Relaxed surfaces of TaBP2O9 (I-4c2)

Miller indices refer to the conventional cell with roughly a = 8.8 Å, c = 7.8 Å. A slab's termination, or an adsorbate's site, needn't be the most stable one. Unless it was free, the lattice is the bulk crystal's, which may come from another functional.

A (100) slab (6 B, 54 O, 12 P and 6 Ta atoms), relaxed in r2SCAN with the first 34 atoms held:
78
Lattice="7.8095 0 0 0 9.0161 0 0 0 29.8156" pbc="T T F"
P 0 3.053 11.854
P 3.905 5.963 11.854
O 3.707 1.23 11.958
O 7.612 7.786 11.958
O 7.612 3.278 13.349
O 3.707 5.738 13.349
P 3.905 1.455 13.453
P 0 7.561 13.453
O 4.102 2.95 13.678
O 0.197 6.066 13.678
O 5.098 0.584 13.82
O 1.193 8.432 13.82
O 2.711 1.088 14.324
O 6.616 7.928 14.324
B 1.952 0 14.908
B 5.857 0 14.908
Ta 0 4.508 14.908
O 1.952 4.508 14.908
Ta 3.905 4.508 14.908
O 5.857 4.508 14.908
O 6.616 1.088 15.492
O 2.711 7.928 15.492
O 1.193 0.584 15.996
O 5.098 8.432 15.996
O 0.197 2.95 16.137
O 4.102 6.066 16.137
P 0 1.455 16.362
P 3.905 7.561 16.362
O 3.707 3.278 16.466
O 7.612 5.738 16.466
O 7.612 1.23 17.858
O 3.707 7.786 17.858
P 3.905 3.053 17.961
P 0 5.963 17.961
O 3.384 3.28 7.557
O 7.289 5.737 7.557
P 3.854 3.194 8.921
P 7.759 5.823 8.921
O 4.18 1.648 9.333
O 5.16 3.969 9.252
O 1.255 5.047 9.252
O 0.276 7.368 9.333
O 6.08 0.065 10.149
O 2.873 3.517 10.094
O 6.777 5.499 10.094
O 2.175 8.952 10.149
Ta 3.989 0.161 10.428
B 5.857 4.447 10.407
B 1.952 4.569 10.407
Ta 0.084 8.855 10.428
O 6.521 3.276 11.065
O 2.616 5.74 11.065
O 0.36 1.568 11.525
O 1.092 4.03 11.483
O 4.997 4.987 11.483
O 4.264 7.448 11.525
O 4.264 1.568 18.291
O 4.997 4.03 18.333
O 1.092 4.987 18.333
O 0.36 7.448 18.291
O 2.616 3.276 18.751
O 6.521 5.74 18.751
Ta 0.084 0.161 19.387
B 1.952 4.447 19.408
B 5.857 4.569 19.408
Ta 3.989 8.855 19.387
O 2.175 0.065 19.667
O 6.777 3.517 19.722
O 2.873 5.499 19.722
O 6.08 8.952 19.667
O 0.276 1.648 20.483
O 4.18 7.368 20.483
O 1.255 3.969 20.564
O 5.16 5.047 20.564
P 7.759 3.194 20.894
P 3.854 5.823 20.894
O 7.289 3.28 22.259
O 3.384 5.737 22.259

A (110) slab (4 B, 36 O, 8 P and 4 Ta atoms), relaxed in r2SCAN with the first 21 atoms held:
52
Lattice="7.4761 0 0 -3.3972 6.6597 0 0 0 27.6847" pbc="T T F"
O 0.461 4.528 11.622
O -1.819 5.462 11.622
Ta 0 0 11.854
O 1.02 1.665 11.854
Ta 2.039 3.33 11.854
O 3.059 4.995 11.854
O 5.692 0.861 12.086
O 3.824 2.468 12.086
P 4.758 1.665 12.984
O 0.301 0.047 13.825
O 1.738 3.283 13.825
O 3.831 0.833 13.859
O 5.685 2.497 13.859
O -2.31 4.595 14.685
O 0.953 5.395 14.685
B 3.738 0 15.042
B -1.699 3.33 15.042
P 1.075 3.92 15.042
P -2.433 6.069 15.042
O -0.294 3.359 15.398
O -1.064 6.63 15.398
O 2.276 3.399 7.418
O 3.843 6.59 7.418
O 3.4 1.369 8.464
O 6.116 1.961 8.464
P 6.536 0.436 8.57
P 2.979 2.893 8.57
O 4.394 3.584 8.884
O 1.724 6.405 8.884
B 3.874 0.241 9.033
B 5.641 3.089 9.033
O -0.959 3.793 9.834
O -0.399 6.197 9.834
O 7.253 0.275 9.939
O 2.262 3.055 9.939
P -0.679 4.995 10.751
O 4.43 0.471 16.215
O 5.085 2.859 16.215
O 1.982 3.642 16.248
O 4.136 6.348 16.248
P 4.758 1.665 17.136
O 5.918 1.164 17.979
O 3.598 2.165 17.979
Ta 1.964 3.389 18.154
Ta -3.322 6.601 18.154
O 1.02 1.665 18.38
O 0.411 4.312 18.524
O 3.059 4.995 18.532
O -1.768 5.678 18.524
P -0.679 4.995 19.608
O -1.389 3.874 20.227
O 0.031 6.116 20.227

A (112) slab (8 B, 72 O, 16 P and 8 Ta atoms), relaxed in r2SCAN with the first 36 atoms held:
104
Lattice="7.4761 0 0 0 12.7507 0 0 0 28.2193" pbc="T T F"
O 2.295 0.232 11.641
O 2.501 6.143 11.978
O 7.205 9.207 12.045
O 5.099 0 12.445
P 1.361 1.13 12.445
P 1.361 5.245 12.445
O 5.099 6.375 12.445
O 2.992 9.207 12.845
O 0.22 6.143 12.912
O 0.426 0.232 13.248
O 2.288 2.005 13.276
P 7.082 9.563 13.519
O 1.68 4.37 13.649
O 6.213 10.779 13.82
Ta 6.118 0 14.11
O 5.817 1.971 14.063
B 2.38 3.188 14.11
O 3.785 3.544 14.139
Ta 6.118 6.375 14.11
B 2.38 9.563 14.11
O 0.976 9.919 14.08
O 6.42 8.347 14.157
O 6.023 4.404 14.399
O 3.081 10.745 14.571
P 5.154 3.188 14.7
O 2.473 8.381 14.943
O 4.334 6.608 14.971
O 4.54 12.518 15.308
O 1.768 2.831 15.374
O 7.138 0 15.775
O 7.138 6.375 15.775
P 3.4 7.506 15.775
P 3.4 11.62 15.775
O 5.032 2.831 16.175
O 2.26 12.518 16.242
O 2.466 6.608 16.578
O 2.23 5.886 6.485
O 0.179 3.918 7.382
O 6.894 1.444 7.747
Ta 1.394 5.597 7.939
O 7.42 6.916 7.949
O 6.455 11.585 8.071
O 6.268 9.14 8.242
P 7.062 2.871 8.309
O 5.594 3.3 8.766
B 6.563 10.414 8.802
P 7.033 0.111 8.872
P 6.725 7.826 8.98
O 0.978 0.038 9.144
O 3.745 12.334 9.054
O 2.584 6.109 9.252
O 0.481 2.929 9.539
O 5.559 7.038 9.574
O 6.04 0.493 9.952
O 0.298 8.203 10.021
O 6.984 10.473 10.068
P 5.01 3.318 10.273
O 4.242 4.614 10.363
O 4.097 2.168 10.538
Ta 4.083 0.057 10.68
O 3.588 8.375 10.683
B 0.302 9.517 10.761
O 1.667 10.001 10.837
B 0.174 3.196 10.945
Ta 4.047 6.511 10.851
O 6.233 3.492 11.165
O 0.973 4.384 11.234
O 3.996 10.787 11.162
P 3.046 9.656 11.383
O 0.435 2.031 11.668
O 4.325 8.407 16.551
P 1.715 3.281 16.836
O 3.787 10.759 16.985
O 0.765 4.412 17.057
O 6.004 9.867 17.054
B 4.586 9.571 17.274
Ta 0.714 0.136 17.369
O 3.094 3.625 17.382
O 1.173 1.999 17.536
B 4.459 3.142 17.459
Ta 0.677 6.433 17.539
O 0.663 8.543 17.681
P 7.227 9.693 17.946
O 0.519 10.989 17.857
O 4.463 1.828 18.199
O 5.253 4.097 18.152
O 6.197 6.868 18.268
O 6.678 0.663 18.646
O 4.28 9.304 18.68
O 2.177 12.484 18.967
O 3.783 6.413 19.075
P 5.512 1.451 19.239
O 1.016 5.959 19.165
P 5.203 6.486 19.348
B 5.674 4.039 19.417
O 6.643 9.675 19.453
P 5.175 9.246 19.91
O 5.969 2.764 19.978
O 5.782 5.21 20.148
O 4.817 0.541 20.271
Ta 3.366 11.973 20.28
O 5.342 7.819 20.473
O 4.582 10.293 20.837
O 2.531 12.261 21.734

A (111) slab (10 B, 90 O, 20 P and 10 Ta atoms), relaxed in r2SCAN with the first 44 atoms held:
130
Lattice="11.9281 0 0 5.113 10.7766 0 0 0 27.2467" pbc="T T F"
O 11.72 2.201 11.459
O 13.732 6.311 11.633
P 11.68 3.614 12.03
O 5.766 3.922 11.971
O 13.119 4.103 11.953
O 3.449 4.554 12.185
O 14.277 8.754 12.221
O 8.093 5.118 12.389
B 14.057 5.118 12.389
B 10.65 10.506 12.389
O 16.614 10.506 12.389
O 2.158 1.09 12.556
O 10.594 9.072 12.593
P 7.915 1.234 12.748
O 6.856 0.142 12.825
O 10.172 6.708 12.806
O 4.598 0.535 13.145
O 9.174 0.591 13.319
O 11.175 3.717 13.462
P 3.159 0.66 13.623
O 7.615 2.483 13.568
Ta 6.815 4.31 13.623
P 10.471 7.959 13.623
Ta 15.336 9.698 13.623
O 4.715 8.192 13.679
O 14.002 5.505 13.784
O 5.756 5.973 13.928
O 7.768 10.083 14.102
O 11.73 7.693 14.441
O 7.155 7.875 14.422
P 5.715 7.386 14.499
O 3.2 1.749 14.69
O 9.413 8.325 14.654
O 5.537 3.501 14.858
B 11.501 3.501 14.858
B 8.093 8.89 14.858
O 14.057 8.89 14.858
O 8.122 4.861 15.026
O 11.445 2.067 15.062
P 13.879 5.005 15.217
O 12.82 3.914 15.294
O 16.136 10.479 15.275
O 10.563 4.307 15.614
O 3.21 4.362 15.788
O 12.152 3.487 7.299
O 7.656 4.414 7.31
O 12.016 6.921 7.454
O 10.977 1.534 7.733
B 10.89 2.869 7.763
O 2.666 3.359 7.785
O 14.957 10.04 8.03
O 9.948 3.704 8.148
P 13.292 4.048 8.108
P 8.375 3.984 8.491
O 4.085 6.832 8.5
P 10.438 0.38 8.738
O 10.94 9.481 8.728
O 4.945 1.034 8.784
O 8.018 8.915 8.826
Ta 11.835 7.74 8.959
O 7.813 2.692 9.141
O 13.14 4.991 9.19
Ta 3.599 2.281 9.297
P 5.882 0 9.525
O 7.328 0.431 9.496
B 4.654 7.305 9.544
O 11.714 0.085 9.587
O 8.533 5.008 9.643
O 9.578 1.176 9.747
O 6.01 7.595 9.748
O 2.052 1.535 9.761
O 4.286 4.132 9.815
B 8.211 1.548 9.917
O 10.668 6.816 10.009
O 13.482 8.055 9.967
P 7.302 8.414 9.996
O 3.908 7.505 10.794
O 8.148 7.47 10.924
O 10.415 10.685 10.926
O 6.885 9.606 10.963
Ta 0.786 0.453 11.216
O 4.073 2.285 11.187
O 10.697 4.442 11.21
Ta 9.294 5.925 11.174
P 14.353 7.637 11.162
O 8.025 1.805 11.338
P 4.417 3.801 11.327
O 5.152 7.496 15.903
O 13.552 6.251 16.02
P 11.175 0.974 16.1
Ta 4.388 2.708 16.081
P 9.092 4.303 16.087
Ta 12.814 8.141 16.109
O 5.491 1.149 16.225
O 7.978 9.249 16.302
O 11.9 9.831 16.31
O 8.541 2.93 16.412
O 0.504 0.766 16.956
O 9.983 1.123 17
P 6.342 0.254 17.226
O 11.385 7.261 17.168
O 9.082 5.269 17.276
O 3.008 1.943 17.396
B 5.309 7.265 17.353
O 7.646 1.011 17.508
B 8.78 1.908 17.498
O 5.105 5.866 17.545
O 5.197 3.477 17.633
O 13.927 8.411 17.637
P 7.672 8.791 17.734
O 6.676 7.649 17.756
O 4.397 8.095 18.081
Ta 10.029 6.67 18.249
Ta 1.75 1.183 18.383
O 10.656 10.63 18.385
O 8.894 8.248 18.476
O 7.209 10.039 18.523
P 5.412 4.735 18.553
O 9.06 2.469 18.721
O 12.369 2.681 18.745
P 14.936 8.015 18.771
O 14.564 6.476 18.968
O 6.664 4.783 19.287
B 2.896 5.241 19.435
O 4.121 4.65 19.494
O 10.727 6.112 19.71
O 13.73 4.498 19.865
O 14.834 8.79 19.994
P 13.006 3.131 20.142
O 2.172 1.92 20.158
